Relaxed structures: Fm-3m NdTe(100) on P63mc AlN(10-10)

3 cells of NdTe(100) on 4 of AlN(10-10), with [001] along [1-210]; the film is strained by +4.6% and −2.1% in the plane and +0.0% along its normal. The learned potential PET-MAD placed the film on the substrate, for up to three pairs of terminations. DFT then relaxed up to 6 Å on each side of the interface, with the rest of the substrate held and the rest of the film rigid, and the same atoms of each slab alone.

The interface (56 Al, 56 N, 12 Nd and 12 Te atoms), relaxed in r2SCAN+rVV10:
136
Lattice="-6.2031 0 0 -3.1016 -9.9436 0 0 0 43.2" pbc="T T F"
N -6.205 -6.856 6.848
N -3.103 -6.856 6.848
N -6.205 -1.884 6.848
N -3.103 -1.884 6.848
Al -6.206 -5.106 7.045
Al -3.104 -5.106 7.045
Al -6.206 -0.134 7.045
Al -3.104 -0.134 7.045
Al -7.755 -7.439 7.614
Al -4.653 -7.439 7.614
Al -4.653 -2.468 7.614
Al -1.552 -2.468 7.614
N -7.757 -9.339 7.678
N -4.655 -9.339 7.678
N -4.655 -4.367 7.678
N -1.553 -4.367 7.678
N -7.755 -6.879 9.488
N -4.654 -6.879 9.488
Al -7.755 -4.994 9.524
Al -4.654 -4.994 9.524
N -4.654 -1.907 9.488
N -1.552 -1.907 9.488
Al -4.654 -0.023 9.524
Al -1.552 -0.023 9.524
N -6.205 -9.357 10.374
N -3.103 -9.357 10.374
Al -6.204 -7.454 10.37
Al -3.103 -7.454 10.37
N -6.205 -4.386 10.374
N -3.103 -4.386 10.374
Al -6.204 -2.482 10.37
Al -3.103 -2.482 10.37
N -6.203 -6.878 12.168
N -3.102 -6.878 12.168
Al -6.203 -4.98 12.168
Al -3.102 -4.98 12.168
N -6.203 -1.906 12.168
N -3.102 -1.906 12.168
Al -6.203 -0.008 12.168
Al -3.102 -0.008 12.168
N -7.754 -9.364 13.064
N -4.652 -9.364 13.064
Al -7.754 -7.466 13.064
Al -4.652 -7.466 13.064
N -4.652 -4.392 13.064
N -1.551 -4.392 13.064
Al -4.652 -2.494 13.064
Al -1.551 -2.494 13.064
N -7.754 -6.878 14.854
N -4.652 -6.878 14.854
Al -7.754 -4.98 14.854
Al -4.652 -4.98 14.854
N -4.652 -1.906 14.854
N -1.551 -1.906 14.854
Al -4.652 -0.008 14.854
Al -1.551 -0.008 14.854
N -6.203 -9.364 15.75
N -3.102 -9.364 15.75
Al -6.203 -7.466 15.75
Al -3.102 -7.466 15.75
N -6.203 -4.392 15.75
N -3.102 -4.392 15.75
Al -6.203 -2.494 15.75
Al -3.102 -2.494 15.75
N -6.203 -6.878 17.541
N -3.102 -6.878 17.541
Al -6.203 -4.98 17.541
Al -3.102 -4.98 17.541
N -6.203 -1.906 17.541
N -3.102 -1.906 17.541
Al -6.203 -0.008 17.541
Al -3.102 -0.008 17.541
N -7.754 -9.364 18.436
N -4.652 -9.364 18.436
Al -7.754 -7.466 18.436
Al -4.652 -7.466 18.436
N -4.652 -4.392 18.436
N -1.551 -4.392 18.436
Al -4.652 -2.494 18.436
Al -1.551 -2.494 18.436
N -7.747 -6.875 20.233
N -4.656 -6.882 20.226
Al -7.736 -4.975 20.229
Al -4.672 -4.982 20.22
N -4.665 -1.9 20.227
N -1.54 -1.903 20.235
Al -4.642 -0.003 20.235
Al -1.559 -0.002 20.245
N -3.109 -4.383 21.044
N -3.094 -9.368 21.116
Al -6.202 -7.47 21.133
Al -3.099 -7.478 21.1
Al -6.201 -2.502 21.139
Al -3.106 -2.491 21.085
N -6.209 -9.361 21.159
N -6.197 -4.393 21.164
Al -3.12 -4.991 22.796
Al -9.27 -9.899 22.924
N -6.172 -6.871 22.938
N -3.121 -6.881 22.896
N -3.119 -1.884 22.863
Al -6.225 -9.939 23.016
Al -6.194 -4.973 23.031
N -6.19 -1.888 23.003
Al -4.639 -7.581 23.724
N -1.64 -4.407 23.72
Al -4.605 -2.556 23.723
Al -1.606 -2.567 23.723
N -4.625 -9.418 23.822
Al -7.76 -7.431 23.811
N -4.567 -4.387 23.794
N -7.783 -9.311 23.893
Nd -3.06 -4.652 25.83
Nd -0.496 -0.749 25.887
Te -3.604 -1.559 26.321
Nd -7.043 -8.406 26.512
Te -3.966 -7.573 26.512
Te -6.342 -4.096 26.674
Nd -3.764 -0.859 29.467
Te -0.657 -0.923 29.524
Te -6.866 -7.495 29.638
Te -3.663 -4.266 29.598
Nd -6.773 -4.185 29.64
Nd -3.771 -7.631 29.654
Te -3.689 -7.553 32.705
Te -6.791 -4.239 32.705
Te -3.689 -0.924 32.705
Nd -6.792 -7.554 32.88
Nd -3.69 -4.239 32.88
Nd -0.588 -0.925 32.88
Nd -3.694 -7.548 35.785
Nd -6.795 -4.233 35.785
Nd -3.694 -0.918 35.785
Te -6.794 -7.548 36.238
Te -3.693 -4.234 36.238
Te -0.591 -0.919 36.238

The strained slab of Fm-3m NdTe(100) alone (12 Nd and 12 Te atoms), relaxed in r2SCAN+rVV10:
24
Lattice="-6.2031 0 0 -3.1016 -9.9436 0 0 0 24" pbc="T T F"
Te -3.163 -8.056 6.988
Te -6.264 -4.741 6.988
Te -3.163 -1.427 6.988
Nd -6.264 -8.056 7.488
Nd -3.163 -4.741 7.488
Nd -6.264 -1.427 7.488
Nd -3.161 -8.056 10.207
Nd -6.263 -4.741 10.207
Nd -3.161 -1.427 10.207
Te -6.263 -8.056 10.549
Te -3.161 -4.742 10.549
Te -6.263 -1.427 10.549
Te -3.161 -8.056 13.539
Te -6.263 -4.741 13.539
Te -3.161 -1.427 13.539
Nd -6.264 -8.056 13.714
Nd -3.162 -4.741 13.714
Nd -6.264 -1.427 13.714
Nd -3.166 -8.05 16.618
Nd -6.267 -4.735 16.618
Nd -3.166 -1.421 16.618
Te -6.267 -8.051 17.071
Te -3.165 -4.736 17.071
Te -6.266 -1.422 17.071
